Relaxed structures: C2/m ZnV2O6(001) on P3221 SiO2(10-11)

4 cells of ZnV2O6(001) on 2 of SiO2(10-11), with [130] along [2-1-1-3]; the film is strained by +5.0% and −1.3% in the plane and −1.3% along its normal. The learned potential PET-MAD placed the film on the substrate, for up to three pairs of terminations. DFT then relaxed up to 6 Å on each side of the interface, with the rest of the substrate held and the rest of the film rigid, and the same atoms of each slab alone.

The interface (168 O, 36 Si, 32 V and 16 Zn atoms), relaxed in r2SCAN+rVV10:
252
Lattice="2.437 6.8404 0 -9.748 0 0 0 0 57.6" pbc="T T F"
O -6.531 0.142 7.1
O -1.657 0.142 7.1
O -6.568 5.485 7.247
O -1.694 5.485 7.247
Si -2.732 6.693 7.71
Si 2.142 6.693 7.71
O -8.046 3.316 7.832
O -3.172 3.316 7.832
Si -6.868 4.304 8.29
Si -1.994 4.304 8.29
O -9.238 1.047 8.444
O -4.364 1.047 8.444
Si -4.204 2.579 8.838
Si 0.67 2.579 8.838
O -5.615 3.442 8.854
O -0.741 3.442 8.854
O -7.765 5.482 9.289
O -2.891 5.482 9.289
O -8.293 2.608 10.287
O -3.419 2.608 10.287
O -6.335 0.697 10.658
O -1.461 0.697 10.658
Si -3.702 5.924 10.679
Si 1.172 5.924 10.679
O -5.158 5.261 10.88
O -0.284 5.261 10.88
Si -7.229 1.904 11.297
Si -2.355 1.904 11.297
O -6.204 3.045 11.876
O -1.33 3.045 11.876
O -7.618 5.372 11.855
O -2.744 5.372 11.855
Si -6.179 4.657 12.003
Si -1.305 4.657 12.003
O -8.073 1.264 12.512
O -3.199 1.264 12.512
O -5.636 5.041 13.471
O -0.762 5.041 13.471
Si -8.616 1.648 13.981
Si -3.742 1.648 13.981
O -3.767 3.26 14.108
O 1.107 3.26 14.108
O -5.219 1.033 14.176
O -0.345 1.033 14.176
Si -4.701 4.455 14.652
Si 0.173 4.455 14.652
O -7.656 1.036 15.129
O -2.782 1.036 15.129
O -3.767 5.65 15.197
O 1.107 5.65 15.197
Si -6.179 0.421 15.324
Si -1.305 0.421 15.324
O -5.636 3.869 15.834
O -0.762 3.869 15.834
O -5.636 0.805 16.792
O -0.762 0.805 16.792
Si -6.179 4.253 17.302
Si -1.305 4.253 17.302
O -6.204 5.864 17.429
O -1.33 5.864 17.429
O -7.656 3.638 17.497
O -2.782 3.638 17.497
Si -9.575 0.219 17.974
Si -4.701 0.219 17.974
O -8.641 1.414 18.519
O -3.767 1.414 18.519
O -5.219 3.641 18.451
O -0.345 3.641 18.451
Si -8.616 3.026 18.646
Si -3.742 3.026 18.646
O -3.199 6.474 19.156
O 1.675 6.474 19.156
O -8.073 3.41 20.114
O -3.199 3.41 20.114
O -6.163 1.603 20.737
Si -3.646 6.83 20.661
Si 1.169 6.81 20.663
O -1.465 1.562 20.862
O -5.095 6.182 20.896
O -0.223 6.062 20.951
Si -7.112 2.79 21.259
Si -2.361 2.81 21.348
O -6.169 3.975 21.78
O -2.642 6.262 21.794
O 2.218 6.289 21.77
O -1.374 3.941 21.931
Si -6.109 5.569 21.986
Si -1.23 5.54 22.104
O -8.035 2.186 22.447
O -3.455 2.398 22.474
O -5.625 5.819 23.494
O -0.695 5.844 23.614
Si -8.569 2.697 23.88
O 1.38 4.305 23.924
Si -3.755 2.811 24.006
O -0.363 2.272 24.086
O -3.474 4.388 24.246
O -5.915 0.129 24.399
O -5.281 2.613 24.492
Si -4.42 5.668 24.548
Si 0.486 5.442 24.665
O -2.829 1.864 24.908
O 1.353 6.763 25.038
O -7.736 1.99 25.074
Si -6.205 1.497 25.188
Si -1.28 1.522 25.182
O -5.057 5.692 26.031
O 0.048 4.767 26.089
O -0.973 2.101 26.665
O -5.925 1.179 26.752
O -3.679 2.473 27.539
O -7.259 4.988 27.529
V -5.764 5.986 27.635
V 0.776 4.81 27.744
V -2.011 2.773 27.943
O -8.72 0.647 28.056
V -5.115 1.722 28.202
O -1.886 4.395 28.186
O 0.306 6.218 28.419
O -4.715 5.477 28.8
O -6.013 2.902 28.888
O 0.798 3.524 28.907
O -4.715 0.458 29.242
O -1.659 1.942 29.357
Zn 0.282 1.588 29.729
Zn -3.033 5.329 29.795
Zn -2.759 0.183 30.062
Zn -7.352 3.452 30.128
O -7.577 1.51 30.589
O -3.867 3.419 30.552
O 1.917 6.766 30.628
O -1.198 5.145 30.66
O -0.026 2.891 31.571
O -6.828 4.525 31.595
O -3.715 6.301 31.555
O -3.107 1.135 31.687
V -6.891 0.873 32.006
V -3.791 2.663 31.989
V -0.769 4.303 32.057
V -7.467 6.032 32.073
O -5.543 2.07 32.376
O -8.511 0.212 32.633
O -2.393 3.688 32.627
O 0.617 5.42 32.572
O -0.989 0.704 33.291
O -7.691 2.414 33.291
O -4.645 4.124 33.291
O -1.598 5.834 33.291
V -2.636 0.1 33.811
V 0.411 1.81 33.811
V -6.291 3.52 33.811
V -3.245 5.23 33.811
O -3.353 1.584 34.219
O -0.307 3.294 34.219
O -7.009 5.004 34.219
O -3.963 6.714 34.219
O -8.951 1.039 35.245
O -5.905 2.749 35.245
O -2.858 4.459 35.245
O 0.188 6.169 35.245
Zn -6.871 0.807 35.884
Zn -3.824 2.518 35.884
Zn -0.778 4.228 35.884
Zn -7.48 5.938 35.884
O -4.784 0.579 36.522
O -1.738 2.289 36.522
O 1.308 3.999 36.522
O -5.393 5.709 36.522
O -0.633 0.034 37.55
O -7.335 1.744 37.55
O -4.289 3.454 37.55
O -1.243 5.164 37.55
V -1.351 1.519 37.956
V -8.053 3.229 37.956
V -5.007 4.939 37.956
V -1.96 6.649 37.956
O -2.999 0.915 38.475
O 0.047 2.625 38.475
O -6.655 4.335 38.475
O -3.609 6.046 38.475
O -5.206 1.34 39.206
O -2.16 3.05 39.206
O 0.887 4.761 39.206
O -5.815 6.471 39.206
V -6.853 0.737 39.726
V -3.806 2.447 39.726
V -0.76 4.157 39.726
V -7.462 5.867 39.726
O -0.869 0.51 40.134
O -7.57 2.221 40.134
O -4.524 3.931 40.134
O -1.478 5.641 40.134
O -3.42 1.676 41.159
O -0.373 3.386 41.159
O -7.075 5.096 41.159
O -4.029 6.806 41.159
Zn -1.339 1.444 41.799
Zn -8.041 3.154 41.799
Zn -4.995 4.864 41.799
Zn -1.949 6.575 41.799
O -9.001 1.216 42.437
O -5.955 2.926 42.437
O -2.909 4.636 42.437
O 0.138 6.346 42.437
O -4.85 0.67 43.465
O -1.804 2.381 43.465
O 1.242 4.091 43.465
O -5.46 5.801 43.465
V -8.614 0.446 43.871
V -5.568 2.156 43.871
V -2.522 3.866 43.871
V 0.524 5.576 43.871
O -7.216 1.552 44.391
O -4.17 3.262 44.391
O -1.124 4.972 44.391
O 1.923 6.683 44.391
O -2.721 0.267 45.121
O 0.325 1.977 45.121
O -6.377 3.687 45.121
O -3.33 5.397 45.121
V -1.319 1.351 45.657
V -8.021 3.061 45.657
V -4.975 4.771 45.657
V -1.928 6.482 45.657
O -5.105 1.103 46.086
O -2.059 2.813 46.086
O 0.987 4.523 46.086
O -5.715 6.233 46.086
O -0.911 0.605 47.072
O -7.612 2.315 47.072
O -4.566 4.025 47.072
O -1.52 5.735 47.072
Zn -8.68 0.253 47.755
Zn -5.634 1.963 47.755
Zn -2.588 3.673 47.755
Zn 0.459 5.383 47.755
O -6.645 0.174 48.498
O -3.599 1.884 48.498
O -0.552 3.594 48.498
O -7.254 5.304 48.498
O -9.096 1.359 49.317
O -6.05 3.069 49.317
O -3.003 4.779 49.317
O 0.043 6.489 49.317
V -3.131 1.01 49.844
V -0.085 2.72 49.844
V -6.787 4.43 49.844
V -3.74 6.14 49.844
O -4.758 0.345 50.487
O -1.712 2.055 50.487
O 1.334 3.765 50.487
O -5.368 5.475 50.487

The strained slab of C2/m ZnV2O6(001) alone (96 O, 32 V and 16 Zn atoms), relaxed in r2SCAN+rVV10:
144
Lattice="2.437 6.8404 0 -9.748 0 0 0 0 38.4" pbc="T T F"
O -6.491 0.192 7.563
O -3.445 1.903 7.564
O -0.398 3.613 7.564
O -7.099 5.323 7.563
V -5.08 1.246 8.196
V -2.034 2.956 8.197
V 1.013 4.666 8.196
V -5.689 6.376 8.196
O -8.864 0.903 8.709
O -5.818 2.613 8.709
O -2.771 4.324 8.71
O 0.274 6.034 8.708
O -4.619 0.386 9.552
O -1.573 2.097 9.552
O -8.274 3.807 9.552
O -5.228 5.517 9.553
Zn -2.589 0.264 10.293
Zn 0.458 1.976 10.292
Zn -6.243 3.687 10.292
Zn -3.196 5.398 10.292
O -7.295 1.672 10.963
O -4.249 3.382 10.963
O -1.201 5.094 10.963
O 1.844 6.802 10.963
O -3.102 1.159 11.951
O -0.056 2.87 11.95
O -6.757 4.579 11.95
O -3.711 6.289 11.95
V -6.882 0.911 12.378
V -3.836 2.622 12.378
V -0.79 4.332 12.378
V -7.491 6.042 12.378
O -8.532 0.287 12.909
O -5.486 1.997 12.909
O -2.44 3.707 12.908
O 0.607 5.417 12.909
O -0.99 0.696 13.656
O -7.692 2.406 13.656
O -4.645 4.116 13.656
O -1.599 5.826 13.656
V -2.636 0.092 14.176
V 0.41 1.802 14.176
V -6.292 3.513 14.176
V -3.246 5.223 14.176
O -3.354 1.576 14.584
O -0.308 3.286 14.584
O -7.01 4.996 14.584
O -3.963 6.706 14.584
O -8.951 1.031 15.609
O -5.905 2.741 15.609
O -2.859 4.452 15.609
O 0.187 6.162 15.609
Zn -6.871 0.8 16.248
Zn -3.825 2.51 16.248
Zn -0.779 4.22 16.248
Zn -7.481 5.93 16.248
O -4.785 0.571 16.887
O -1.738 2.281 16.887
O 1.308 3.991 16.887
O -5.394 5.701 16.887
O -0.634 0.026 17.915
O -7.336 1.736 17.915
O -4.29 3.446 17.915
O -1.243 5.156 17.915
V -1.352 1.511 18.32
V -8.054 3.221 18.32
V -5.007 4.931 18.32
V -1.961 6.641 18.32
O -3 0.907 18.84
O 0.046 2.618 18.84
O -6.655 4.328 18.84
O -3.609 6.038 18.84
O -5.207 1.333 19.571
O -2.16 3.043 19.571
O 0.886 4.753 19.571
O -5.816 6.463 19.571
V -6.853 0.729 20.091
V -3.807 2.439 20.091
V -0.761 4.149 20.091
V -7.463 5.859 20.091
O -0.869 0.503 20.499
O -7.571 2.213 20.499
O -4.525 3.923 20.499
O -1.479 5.633 20.499
O -3.42 1.668 21.524
O -0.374 3.378 21.524
O -7.076 5.088 21.524
O -4.03 6.798 21.524
Zn -1.34 1.437 22.163
Zn -8.042 3.147 22.163
Zn -4.996 4.857 22.163
Zn -1.949 6.567 22.163
O -9.002 1.208 22.802
O -5.955 2.918 22.802
O -2.909 4.628 22.802
O 0.137 6.338 22.802
O -4.851 0.663 23.829
O -1.805 2.373 23.829
O 1.242 4.083 23.829
O -5.46 5.793 23.829
V -8.615 0.438 24.235
V -5.569 2.148 24.235
V -2.522 3.858 24.235
V 0.524 5.568 24.235
O -7.217 1.544 24.755
O -4.171 3.255 24.755
O -1.124 4.965 24.755
O 1.922 6.675 24.755
O -2.722 0.259 25.486
O 0.324 1.97 25.486
O -6.377 3.68 25.486
O -3.331 5.39 25.486
V -1.32 1.343 26.021
V -8.022 3.054 26.021
V -4.975 4.764 26.021
V -1.929 6.474 26.021
O -5.106 1.095 26.45
O -2.06 2.805 26.45
O 0.986 4.515 26.45
O -5.715 6.225 26.45
O -0.911 0.597 27.436
O -7.613 2.307 27.436
O -4.567 4.017 27.436
O -1.521 5.727 27.436
Zn -8.681 0.245 28.12
Zn -5.635 1.955 28.12
Zn -2.588 3.665 28.12
Zn 0.458 5.375 28.12
O -6.645 0.166 28.862
O -3.599 1.876 28.862
O -0.553 3.586 28.862
O -7.255 5.296 28.862
O -9.096 1.351 29.682
O -6.05 3.061 29.682
O -3.004 4.771 29.682
O 0.042 6.481 29.682
V -3.132 1.002 30.209
V -0.086 2.712 30.209
V -6.787 4.422 30.209
V -3.741 6.132 30.209
O -4.759 0.337 30.852
O -1.713 2.047 30.852
O 1.333 3.758 30.852
O -5.368 5.468 30.852

The interface (168 O, 36 Si, 32 V and 16 Zn atoms), relaxed in r2SCAN+rVV10:
252
Lattice="2.437 6.8404 0 -9.748 0 0 0 0 57.6" pbc="T T F"
O -5.492 2.595 6.501
O -0.618 2.595 6.501
Si -6.115 3.105 7.794
Si -1.241 3.105 7.794
O -6.097 4.836 7.993
O -1.223 4.836 7.993
O -7.676 2.795 8.181
O -2.802 2.795 8.181
Si -6.719 5.871 8.956
Si -1.845 5.871 8.956
O -8.597 0.482 9.052
O -3.723 0.482 9.052
Si -8.653 2.146 9.243
Si -3.78 2.146 9.243
O -5.29 2.668 9.19
O -0.416 2.668 9.19
O -3.141 5.514 9.799
O 1.733 5.514 9.799
O -8.117 2.411 10.751
O -3.243 2.411 10.751
Si -3.751 5.906 11.273
Si 1.123 5.906 11.273
O -6.204 0.659 11.376
O -1.33 0.659 11.376
O -5.261 5.304 11.368
O -0.387 5.304 11.368
Si -7.153 1.862 11.902
Si -2.279 1.862 11.902
O -6.204 3.045 12.447
O -1.33 3.045 12.447
O -7.673 5.252 12.388
O -2.799 5.252 12.388
Si -6.179 4.657 12.574
Si -1.305 4.657 12.574
O -8.073 1.264 13.084
O -3.199 1.264 13.084
O -5.636 5.041 14.042
O -0.762 5.041 14.042
Si -8.616 1.648 14.552
Si -3.742 1.648 14.552
O -5.219 1.033 14.747
O -0.345 1.033 14.747
O -3.767 3.26 14.679
O 1.107 3.26 14.679
Si -4.701 4.455 15.224
Si 0.173 4.455 15.224
O -7.656 1.036 15.7
O -2.782 1.036 15.7
O -3.767 5.65 15.769
O 1.107 5.65 15.769
Si -6.179 0.421 15.895
Si -1.305 0.421 15.895
O -5.636 3.869 16.405
O -0.762 3.869 16.405
O -5.636 0.805 17.364
O -0.762 0.805 17.364
Si -6.179 4.253 17.874
Si -1.305 4.253 17.874
O -6.204 5.864 18
O -1.33 5.864 18
O -7.656 3.638 18.069
O -2.782 3.638 18.069
Si -9.575 0.219 18.545
Si -4.701 0.219 18.545
O -5.219 3.641 19.022
O -0.345 3.641 19.022
O -8.641 1.414 19.09
O -3.767 1.414 19.09
Si -8.616 3.026 19.217
Si -3.742 3.026 19.217
O -3.199 6.474 19.727
O 1.675 6.474 19.727
O -8.073 3.41 20.685
O -3.199 3.41 20.685
Si -6.233 0.008 21.191
Si -1.345 0.007 21.167
O -0.39 6.252 21.215
O -6.326 1.599 21.401
O -1.298 1.597 21.352
O -5.29 6.228 21.42
Si -7.249 2.812 21.937
Si -2.231 2.834 21.858
O -1.247 4.037 22.265
O -2.785 6.244 22.295
O -6.246 3.991 22.409
Si -1.308 5.632 22.412
O 1.962 6.116 22.484
Si -6.116 5.562 22.642
O -3.113 2.313 23.08
O -8.321 2.373 23.053
O -0.523 6.062 23.754
Si 1.022 5.92 24.147
O -5.53 5.959 24.075
O -3.361 4.553 24.41
Si -3.589 2.94 24.516
O -5.169 2.627 24.638
Si -8.691 2.861 24.594
O 1.47 4.468 24.566
O -0.769 0.345 24.788
O -0.437 2.685 25.079
Si -4.26 5.712 25.138
O -5.865 0.242 25.346
O -7.635 2.103 25.516
Si -6.062 1.82 25.733
O -2.777 2.252 25.699
Si -1.371 1.425 25.92
O -2.299 0.032 26.642
O -4.682 5.142 26.573
O -5.673 2.355 27.188
O -0.503 1.48 27.299
O -2.031 5.49 27.863
O -8.158 2.925 28.196
V -3.763 5.266 28.161
V -0.632 6.575 28.159
V -6.48 3.253 28.557
O -3.606 1.137 28.777
V 0.148 2.127 28.754
O -6.56 4.89 28.776
O -4.229 6.641 28.919
O -3.974 3.927 29.107
O -0.9 3.247 29.357
O 0.418 5.88 29.373
O -9.148 0.933 29.865
O -6.15 2.441 29.972
Zn -7.458 5.93 30.303
Zn -4.072 2.289 30.407
Zn -7.108 0.632 30.606
Zn -0.437 4.607 30.617
O 1.305 3.825 31.142
O -4.995 0.397 31.192
O -2.223 1.886 31.155
O -5.604 5.582 31.217
O -4.481 3.312 32.124
O 1.575 6.679 32.103
O -1.428 5.024 32.152
O -7.539 1.55 32.259
V -1.606 1.29 32.542
V -8.244 3.041 32.61
V -5.213 4.741 32.606
V -2.183 6.481 32.617
O -0.206 2.48 32.986
O -3.813 5.832 33.145
O -3.22 0.659 33.196
O -6.845 4.11 33.169
O -5.424 1.119 33.863
O -2.378 2.829 33.863
O 0.668 4.54 33.863
O -6.033 6.25 33.863
V -7.071 0.516 34.383
V -4.024 2.226 34.383
V -0.978 3.936 34.383
V -7.68 5.646 34.383
O -1.087 0.289 34.791
O -7.788 1.999 34.791
O -4.742 3.709 34.791
O -1.696 5.42 34.791
O -3.638 1.455 35.816
O -0.592 3.165 35.816
O -7.293 4.875 35.816
O -4.247 6.585 35.816
Zn -1.558 1.223 36.455
Zn -8.259 2.933 36.455
Zn -5.213 4.643 36.455
Zn -2.167 6.353 36.455
O -9.219 0.995 37.094
O -6.173 2.705 37.094
O -3.127 4.415 37.094
O -0.08 6.125 37.094
O -5.068 0.449 38.121
O -2.022 2.159 38.121
O 1.024 3.87 38.121
O -5.678 5.58 38.121
V -8.832 0.225 38.527
V -5.786 1.935 38.527
V -2.74 3.645 38.527
V 0.306 5.355 38.527
O -7.434 1.331 39.047
O -4.388 3.041 39.047
O -1.342 4.751 39.047
O 1.704 6.461 39.047
O -2.939 0.046 39.778
O 0.107 1.756 39.778
O -6.595 3.466 39.778
O -3.549 5.176 39.778
V -1.54 1.153 40.298
V -8.241 2.863 40.298
V -5.195 4.573 40.298
V -2.149 6.283 40.298
O -5.304 0.926 40.706
O -2.257 2.636 40.706
O 0.789 4.346 40.706
O -5.913 6.056 40.706
O -1.153 0.382 41.731
O -7.855 2.092 41.731
O -4.808 3.802 41.731
O -1.762 5.512 41.731
Zn -8.821 0.15 42.37
Zn -5.774 1.86 42.37
Zn -2.728 3.57 42.37
Zn 0.318 5.28 42.37
O -3.688 1.631 43.009
O -0.642 3.342 43.009
O -7.343 5.052 43.009
O -4.297 6.762 43.009
O -9.285 1.086 44.036
O -6.239 2.796 44.036
O -3.193 4.506 44.036
O -0.147 6.217 44.036
V -3.301 0.861 44.442
V -0.255 2.571 44.442
V -6.957 4.282 44.442
V -3.91 5.992 44.442
O -4.949 0.258 44.962
O -1.903 1.968 44.962
O 1.143 3.678 44.962
O -5.559 5.388 44.962
O -7.156 0.683 45.693
O -4.11 2.393 45.693
O -1.064 4.103 45.693
O 1.983 5.813 45.693
V -8.8 0.057 46.228
V -5.754 1.767 46.228
V -2.708 3.477 46.228
V 0.338 5.187 46.228
O 0.208 1.518 46.657
O -6.494 3.228 46.657
O -3.448 4.939 46.657
O -0.402 6.649 46.657
O -5.346 1.02 47.643
O -2.3 2.731 47.643
O 0.747 4.441 47.643
O -5.955 6.151 47.643
Zn -3.367 0.668 48.327
Zn -0.321 2.379 48.327
Zn -7.023 4.089 48.327
Zn -3.976 5.799 48.327
O -1.332 0.59 49.069
O -8.033 2.3 49.069
O -4.987 4.01 49.069
O -1.941 5.72 49.069
O -6.829 0.065 49.889
O -3.783 1.775 49.889
O -0.736 3.485 49.889
O -7.438 5.195 49.889
V -7.566 1.425 50.416
V -4.52 3.135 50.416
V -1.474 4.845 50.416
V 1.573 6.556 50.416
O -9.193 0.761 51.058
O -6.147 2.471 51.058
O -3.101 4.181 51.058
O -0.055 5.891 51.058
